Relaxed structures: CdCl2 on Bi2Te3

In the stack, the two sheets are strained by up to about 3% to share a cell.

The stack (Bi6Cd4Cl8Te9), relaxed in r2SCAN+rVV10:
27
Lattice="7.6136 0 0 -3.8068 6.5935 0 0 0 28.0246" pbc="T T F"
Te 0 0 7.009
Te 3.807 2.198 7.009
Te 0 4.396 7.008
Bi 2.538 0 8.718
Bi -1.269 2.198 8.718
Bi 2.538 4.395 8.718
Te 5.076 0.001 10.777
Te 1.269 2.197 10.777
Te 5.075 4.396 10.778
Bi 0.001 0 12.836
Bi 3.807 2.198 12.836
Bi 0 4.395 12.838
Te -1.266 2.204 14.543
Te 2.534 4.395 14.55
Te -1.267 6.588 14.547
Cl 2.212 1.275 18.116
Cl 6.018 1.262 18.121
Cl 0.309 4.565 18.107
Cl 4.122 4.566 18.112
Cd 0.31 0.17 19.574
Cd 4.117 0.17 19.573
Cd -1.593 3.468 19.573
Cd 2.213 3.467 19.572
Cl 0.309 2.368 21.032
Cl 4.117 2.368 21.032
Cl -1.593 5.665 21.032
Cl 2.213 5.663 21.032
